Relaxed structures: amorphous Nb0.8Zr0.2O2.4 on 4H-SiC

The learned potential PET-MAD made the insulator by melting and quenching. DFT then relaxed each cell, the stacks only partly.

A periodic stack with two interfaces, and hydrogen caps where the channel is cut (C120H24Nb20O72Si120Zr5), relaxed in r2SCAN:
361
Lattice="9.2284 5.328 0 -9.2284 5.328 0 0 0 46.79" pbc="T T T"
Si 1.53 2.669 0.026
Si -3.076 5.345 0.008
Si 0.014 5.309 0
Si 6.172 5.326 0.021
Si -1.516 8.004 0.037
Si 1.556 8.002 0
Si 4.627 7.971 0.035
Si 4.612 2.676 0.055
C -0.008 1.776 0.594
C 3.07 1.789 0.646
C -4.609 4.443 0.608
C -1.545 4.431 0.564
C -7.668 4.455 0.594
C 4.613 4.451 0.606
C -3.066 7.113 0.633
C 0.014 7.094 0.628
C 3.076 7.091 0.606
C 1.528 4.431 0.66
C 6.151 7.089 0.673
C -1.524 9.77 0.651
Si -0.004 1.775 2.502
Si 3.073 1.777 2.525
Si -7.685 4.443 2.503
Si -4.613 4.44 2.511
Si -1.541 4.436 2.497
Si 1.536 4.439 2.527
Si 4.613 4.444 2.511
Si 7.693 4.441 2.523
Si -3.073 7.105 2.523
Si 0.004 7.1 2.515
Si 3.075 7.097 2.507
Si 6.154 7.099 2.53
C -1.538 0.888 3.142
C 1.538 0.888 3.142
C -6.152 3.552 3.142
C -3.076 3.552 3.142
C 0 3.552 3.142
C 3.076 3.552 3.142
C 6.152 3.552 3.142
C -4.614 6.216 3.142
C -1.538 6.216 3.142
C 1.538 6.216 3.142
C 4.614 6.216 3.142
C 0 8.88 3.142
Si -1.538 0.888 5.036
Si 1.538 0.888 5.036
Si -6.152 3.552 5.036
Si -3.076 3.552 5.036
Si 0 3.552 5.036
Si 3.076 3.552 5.036
Si 6.152 3.552 5.036
Si -4.614 6.216 5.036
Si -1.538 6.216 5.036
Si 1.538 6.216 5.036
Si 4.614 6.216 5.036
Si 0 8.88 5.036
C -3.076 1.776 5.666
C 0 1.776 5.666
C 3.076 1.776 5.666
C -7.69 4.44 5.666
C -4.614 4.44 5.666
C -1.538 4.44 5.666
C 1.538 4.44 5.666
C 4.614 4.44 5.666
C 7.69 4.44 5.666
C -3.076 7.104 5.666
C 0 7.104 5.666
C 3.076 7.104 5.666
Si -3.076 1.776 7.554
Si 0 1.776 7.554
Si 3.076 1.776 7.554
Si -7.69 4.44 7.554
Si -4.614 4.44 7.554
Si -1.538 4.44 7.554
Si 1.538 4.44 7.554
Si 4.614 4.44 7.554
Si 7.69 4.44 7.554
Si -3.076 7.104 7.554
Si 0 7.104 7.554
Si 3.076 7.104 7.554
C 0 0 8.178
C -4.614 2.664 8.178
C -1.538 2.664 8.178
C 1.538 2.664 8.178
C 4.614 2.664 8.178
C -6.152 5.328 8.178
C -3.076 5.328 8.178
C 0 5.328 8.178
C 3.076 5.328 8.178
C 6.152 5.328 8.178
C -1.538 7.992 8.178
C 1.538 7.992 8.178
Si 0 0 10.071
Si -4.614 2.664 10.071
Si -1.538 2.664 10.071
Si 1.538 2.664 10.071
Si 4.614 2.664 10.071
Si -6.152 5.328 10.071
Si -3.076 5.328 10.071
Si 0 5.328 10.071
Si 3.076 5.328 10.071
Si 6.152 5.328 10.071
Si -1.538 7.992 10.071
Si 1.538 7.992 10.071
C -3.076 1.776 10.702
C 0 1.776 10.702
C 3.076 1.776 10.702
C -7.69 4.44 10.702
C -4.614 4.44 10.702
C -1.538 4.44 10.702
C 1.538 4.44 10.702
C 4.614 4.44 10.702
C 7.69 4.44 10.702
C -3.076 7.104 10.702
C 0 7.104 10.702
C 3.076 7.104 10.702
H -3.076 1.776 11.772
H 0 1.776 11.772
H 3.076 1.776 11.772
H -7.69 4.44 11.772
H -4.614 4.44 11.772
H -1.538 4.44 11.772
H 1.538 4.44 11.772
H 4.614 4.44 11.772
H 7.69 4.44 11.772
H -3.076 7.104 11.772
H 0 7.104 11.772
H 3.076 7.104 11.772
H -3.076 1.776 15.632
H 0 1.776 15.632
H 3.076 1.776 15.632
H -7.69 4.44 15.632
H -4.614 4.44 15.632
H -1.538 4.44 15.632
H 1.538 4.44 15.632
H 4.614 4.44 15.632
H 7.69 4.44 15.632
H -3.076 7.104 15.632
H 0 7.104 15.632
H 3.076 7.104 15.632
C -3.076 1.776 16.702
C 0 1.776 16.702
C 3.076 1.776 16.702
C -7.69 4.44 16.702
C -4.614 4.44 16.702
C -1.538 4.44 16.702
C 1.538 4.44 16.702
C 4.614 4.44 16.702
C 7.69 4.44 16.702
C -3.076 7.104 16.702
C 0 7.104 16.702
C 3.076 7.104 16.702
Si 0 0 17.333
Si -4.614 2.664 17.333
Si -1.538 2.664 17.333
Si 1.538 2.664 17.333
Si 4.614 2.664 17.333
Si -6.152 5.328 17.333
Si -3.076 5.328 17.333
Si 0 5.328 17.333
Si 3.076 5.328 17.333
Si 6.152 5.328 17.333
Si -1.538 7.992 17.333
Si 1.538 7.992 17.333
C 0 0 19.227
C -4.614 2.664 19.227
C -1.538 2.664 19.227
C 1.538 2.664 19.227
C 4.614 2.664 19.227
C -6.152 5.328 19.227
C -3.076 5.328 19.227
C 0 5.328 19.227
C 3.076 5.328 19.227
C 6.152 5.328 19.227
C -1.538 7.992 19.227
C 1.538 7.992 19.227
Si -3.076 1.776 19.85
Si 0 1.776 19.85
Si 3.076 1.776 19.85
Si -7.69 4.44 19.85
Si -4.614 4.44 19.85
Si -1.538 4.44 19.85
Si 1.538 4.44 19.85
Si 4.614 4.44 19.85
Si 7.69 4.44 19.85
Si -3.076 7.104 19.85
Si 0 7.104 19.85
Si 3.076 7.104 19.85
C -3.076 1.776 21.738
C 0 1.776 21.738
C 3.076 1.776 21.738
C -7.69 4.44 21.738
C -4.614 4.44 21.738
C -1.538 4.44 21.738
C 1.538 4.44 21.738
C 4.614 4.44 21.738
C 7.69 4.44 21.738
C -3.076 7.104 21.738
C 0 7.104 21.738
C 3.076 7.104 21.738
Si -1.538 0.888 22.369
Si 1.538 0.888 22.369
Si -6.152 3.552 22.369
Si -3.076 3.552 22.369
Si 0 3.552 22.369
Si 3.076 3.552 22.369
Si 6.152 3.552 22.369
Si -4.614 6.216 22.369
Si -1.538 6.216 22.369
Si 1.538 6.216 22.369
Si 4.614 6.216 22.369
Si 0 8.88 22.369
C -1.538 0.888 24.262
C 1.538 0.888 24.262
C -6.152 3.552 24.262
C -3.076 3.552 24.262
C 0 3.552 24.262
C 3.076 3.552 24.262
C 6.152 3.552 24.262
C -4.614 6.216 24.262
C -1.538 6.216 24.262
C 1.538 6.216 24.262
C 4.614 6.216 24.262
C 0 8.88 24.262
Si -3.071 1.775 24.915
Si -0.003 1.776 24.886
Si 3.073 1.773 24.902
Si -4.619 4.441 24.89
Si -1.535 4.433 24.891
Si 1.541 4.438 24.912
Si 4.614 4.441 24.875
Si -3.075 7.106 24.898
Si 0.002 7.105 24.879
Si 3.074 7.101 24.888
Si -1.54 9.763 24.871
Si 1.537 9.766 24.918
C 4.616 4.441 26.738
C 0.003 7.105 26.744
C -1.546 9.752 26.73
C -3.066 1.772 26.835
C -0.008 1.773 26.755
C 3.067 1.772 26.796
C -4.623 4.445 26.767
C -1.53 4.431 26.776
C 1.546 4.435 26.837
C -3.074 7.105 26.809
C 3.073 7.1 26.763
C 1.528 9.765 26.847
Si -3.076 5.308 27.347
Si 1.517 2.636 27.419
Si -4.624 2.673 27.394
Si 4.6 2.676 27.373
Si -0.008 5.346 27.386
Si 3.11 5.334 27.399
Si 6.158 5.293 27.383
Si 9.179 5.333 27.367
Si -1.514 7.996 27.388
Si 1.533 7.963 27.411
Si -1.516 2.666 27.454
Si -6.145 5.333 27.461
O 4.53 2.837 29.006
O 6.174 5.065 29.016
O -3.035 5.238 28.981
O 8.895 5.413 28.992
O -0.048 5.51 29.012
O 4.483 8.037 29.004
O -1.345 8.069 29.031
O 1.367 2.521 29.059
O -1.343 2.708 29.096
O -6.105 5.376 29.084
O 3.314 5.386 29.05
O 1.531 7.784 29.063
Nb 4.538 4.255 30.292
Nb 0.044 2.006 30.365
Nb 7.739 4.471 30.369
Nb 0.027 6.872 30.387
Zr 3.24 7.31 30.371
Nb -2.848 4.953 30.807
O -8.194 5.918 31.038
O 6.159 3.742 31.148
Zr -6.255 5.434 31.072
O 4.658 6.081 31.224
O -0.3 8.638 31.219
O 7.641 6.171 31.282
O 1.53 6.414 31.27
O 3.208 3.568 31.361
O -4.248 5.88 31.444
O -1.32 5.894 31.384
O -3.067 3.251 31.471
O -6.16 3.578 31.498
O 0.555 3.136 31.748
Nb 6.022 6.914 32.681
O -6.441 6.602 32.918
Nb 2.23 2.952 32.974
O 5.989 5.262 33.555
O 4.521 7.275 33.738
O -1.982 2.52 33.819
O 3.474 3.895 34.039
O 0.962 2.95 34.455
Nb 4.347 5.505 34.681
Zr -0.775 3.363 35.077
O -0.53 5.362 35.405
O 2.425 6.056 35.387
O 5.054 5.418 36.235
Nb 0.97 5.822 36.431
O -0.853 2.506 36.881
O 1.105 4.337 37.451
O 0.75 7.331 37.625
O 2.095 1.844 38.027
Nb 0.351 2.489 38.3
O -7.077 4.464 38.825
O -0.333 0.985 39.15
Nb 0.981 8.425 39.152
Nb -6.235 6.201 39.444
O -0.611 9.134 39.671
O -4.602 5.174 39.769
O 4.262 2.461 39.867
O 0.081 3.593 39.868
O 1.679 7.441 40.548
O 3.617 5.084 40.734
Nb 7.923 5.409 40.715
O -1.841 1.964 40.767
O 6.272 4.285 40.85
O -7.101 6.448 40.893
O 4.261 8.015 40.868
O -2.201 4.902 40.967
Nb 4.679 3.44 41.307
Nb -4.065 4.253 41.287
Nb -1.032 3.52 41.388
Nb 3.14 6.576 41.633
O 9.096 5.278 42.017
O -3.942 7.492 42.622
O -2.845 3.235 42.717
O 3.101 3.538 42.744
O -4.972 5.055 42.655
O 0.176 3.707 42.807
O 6.855 5.84 42.823
O -0.638 8.231 42.807
O 1.644 6.004 42.862
O 4.322 6.606 43.035
Nb 1.815 4.127 43.875
Zr -1.271 9.824 43.866
Nb -3.197 1.847 43.956
Zr 0.261 7.046 44.017
Nb -4.533 6.336 44.123
O -1.763 2.502 45.133
O 0.093 5.301 45.132
O -3.174 5.513 45.108
O -5.951 5.554 45.141
O -0.019 10.609 45.144
O 1.556 2.759 45.166
O 2.888 5.135 45.152
O 6.283 5.349 45.166
O -4.609 7.902 45.199
O 4.741 7.907 45.207
O -1.402 8.05 45.185
O 1.514 8.005 45.153
Si -1.572 2.629 46.756
Si -9.219 5.326 46.775
Si 3.049 5.305 46.778
Si -6.134 5.359 46.785
